Relaxed structures from a DFT study of AlI adsorbed on Al/Co-terminated CoAl(110)

They can include metastable forms and reference structures, such as a clean host or a free molecule. Learned potentials proposed many of the starting structures, and made any amorphous part.

A slab (Al33Co32I), relaxed in rev-vdW-DF2 with the first 32 atoms held:
66
Lattice="9.8332 0 0 -3.2777 9.2708 0 0 0 25" pbc="T T F"
Al 0 0 6
Co 2.458 0 6
Al 4.917 0 6
Co 7.375 0 6
Co -0.819 2.318 6
Al 1.639 2.318 6
Co 4.097 2.318 6
Al 6.555 2.318 6
Al -1.639 4.635 6
Co 0.819 4.635 6
Al 3.278 4.635 6
Co 5.736 4.635 6
Co -2.458 6.953 6
Al 0 6.953 6
Co 2.458 6.953 6
Al 4.917 6.953 6
Co 0.819 1.159 8.007
Al 3.278 1.159 8.007
Co 5.736 1.159 8.007
Al 8.194 1.159 8.007
Al 0 3.477 8.007
Co 2.458 3.477 8.007
Al 4.917 3.477 8.007
Co 7.375 3.477 8.007
Co -0.819 5.794 8.007
Al 1.639 5.794 8.007
Co 4.097 5.794 8.007
Al 6.555 5.794 8.007
Al -1.639 8.112 8.007
Co 0.819 8.112 8.007
Al 3.278 8.112 8.007
Co 5.736 8.112 8.007
Al 0.001 0.002 10.027
Co 2.451 0 10
Al 4.907 0.007 10.016
Co 7.38 -0.001 9.998
Co -0.817 2.311 10
Al 1.639 2.317 10.024
Co 4.094 2.324 10
Al 6.555 2.318 10.008
Al -1.629 4.629 10.016
Co 0.826 4.635 10
Al 3.276 4.633 10.028
Co 5.731 4.637 9.999
Co 2.461 6.949 9.999
Co -2.461 6.957 9.998
Al 0 6.953 10.008
Al 4.917 6.954 10.025
Co 5.731 1.192 11.932
Co 7.379 3.444 11.931
Co -0.786 5.801 11.932
Co 0.787 8.106 11.931
Co 0.818 1.158 11.953
Co 2.458 3.476 11.953
Co 4.111 5.815 11.99
Co 5.722 8.093 11.989
Al 3.28 1.156 12.142
Al -0.004 3.478 12.142
Al 6.614 5.753 12.062
Al 3.219 8.154 12.062
Al 8.194 1.134 12.17
Al 4.916 3.502 12.169
Al 1.663 5.803 12.169
Al -1.663 8.104 12.17
Al 4.916 6.954 13.88
I 4.916 6.956 16.364

A slab (Al33Co32I), relaxed in rev-vdW-DF2 with the first 32 atoms held:
66
Lattice="9.8332 0 0 -3.2777 9.2708 0 0 0 25" pbc="T T F"
Al 0 0 6
Co 2.458 0 6
Al 4.917 0 6
Co 7.375 0 6
Co -0.819 2.318 6
Al 1.639 2.318 6
Co 4.097 2.318 6
Al 6.555 2.318 6
Al -1.639 4.635 6
Co 0.819 4.635 6
Al 3.278 4.635 6
Co 5.736 4.635 6
Co -2.458 6.953 6
Al 0 6.953 6
Co 2.458 6.953 6
Al 4.917 6.953 6
Co 0.819 1.159 8.007
Al 3.278 1.159 8.007
Co 5.736 1.159 8.007
Al 8.194 1.159 8.007
Al 0 3.477 8.007
Co 2.458 3.477 8.007
Al 4.917 3.477 8.007
Co 7.375 3.477 8.007
Co -0.819 5.794 8.007
Al 1.639 5.794 8.007
Co 4.097 5.794 8.007
Al 6.555 5.794 8.007
Al -1.639 8.112 8.007
Co 0.819 8.112 8.007
Al 3.278 8.112 8.007
Co 5.736 8.112 8.007
Al 0.001 0.002 10.042
Co 2.449 0.014 10.001
Co -0.804 2.314 10.001
Al 1.642 2.323 10.031
Co 4.086 2.32 10.004
Al 6.564 2.312 10
Co 0.825 4.627 10.005
Al 3.27 4.625 10.049
Co 5.719 4.643 10.006
Al 8.181 4.643 10.007
Co 2.47 6.94 10.006
Al -0.009 6.96 10
Al 4.923 6.963 10.008
Co 7.367 6.958 9.996
Al 1.649 9.262 10.007
Co 4.103 9.266 9.996
Co 5.765 1.148 11.927
Co 7.373 3.464 11.918
Co -0.841 5.819 11.927
Co 0.806 8.107 11.918
Co 0.851 1.206 12.005
Co 4.113 5.819 11.991
Co 5.716 8.086 11.958
Al 3.356 1.109 12.078
Al 8.2 1.157 12.123
Al 4.968 3.433 12.061
Al -0.075 3.536 12.078
Co 2.45 3.467 12.093
Al 1.579 5.83 12.061
Al -1.644 8.118 12.123
Al 6.568 5.777 12.151
Al 3.256 8.119 12.151
Al 3.431 4.854 13.918
I 1.549 2.195 14.311

A slab (Al33Co32I), relaxed in rev-vdW-DF2 with the first 32 atoms held:
66
Lattice="9.8332 0 0 -3.2777 9.2708 0 0 0 25" pbc="T T F"
Al 0 0 6
Co 2.458 0 6
Al 4.917 0 6
Co 7.375 0 6
Co -0.819 2.318 6
Al 1.639 2.318 6
Co 4.097 2.318 6
Al 6.555 2.318 6
Al -1.639 4.635 6
Co 0.819 4.635 6
Al 3.278 4.635 6
Co 5.736 4.635 6
Co -2.458 6.953 6
Al 0 6.953 6
Co 2.458 6.953 6
Al 4.917 6.953 6
Co 0.819 1.159 8.007
Al 3.278 1.159 8.007
Co 5.736 1.159 8.007
Al 8.194 1.159 8.007
Al 0 3.477 8.007
Co 2.458 3.477 8.007
Al 4.917 3.477 8.007
Co 7.375 3.477 8.007
Co -0.819 5.794 8.007
Al 1.639 5.794 8.007
Co 4.097 5.794 8.007
Al 6.555 5.794 8.007
Al -1.639 8.112 8.007
Co 0.819 8.112 8.007
Al 3.278 8.112 8.007
Co 5.736 8.112 8.007
Co 2.453 0.001 9.999
Co 7.382 0 10
Co -0.817 2.313 9.999
Al 1.639 2.318 10.024
Co 4.095 2.322 9.998
Al 6.555 2.318 10.008
Co 0.824 4.634 9.998
Al 3.279 4.638 10.027
Co 5.729 4.636 10
Al 8.185 4.642 10.015
Co 2.461 6.947 10
Co -2.461 6.96 10
Al 0 6.953 10.008
Al 4.917 6.953 10.024
Al 1.648 9.264 10.015
Al 6.554 9.269 10.027
Co 5.769 1.166 11.931
Co 7.342 3.47 11.931
Co -0.824 5.828 11.931
Co 0.824 8.078 11.931
Co 0.834 1.18 11.989
Co 2.443 3.456 11.988
Co 4.097 5.794 11.952
Co 5.736 8.112 11.953
Al 3.337 1.117 12.063
Al -0.059 3.518 12.063
Al 6.559 5.792 12.142
Al 3.274 8.114 12.142
Al 8.219 1.167 12.17
Al 4.892 3.468 12.17
Al 1.639 5.768 12.17
Al -1.639 8.138 12.17
Al 1.639 2.318 13.881
I 1.64 2.32 16.364
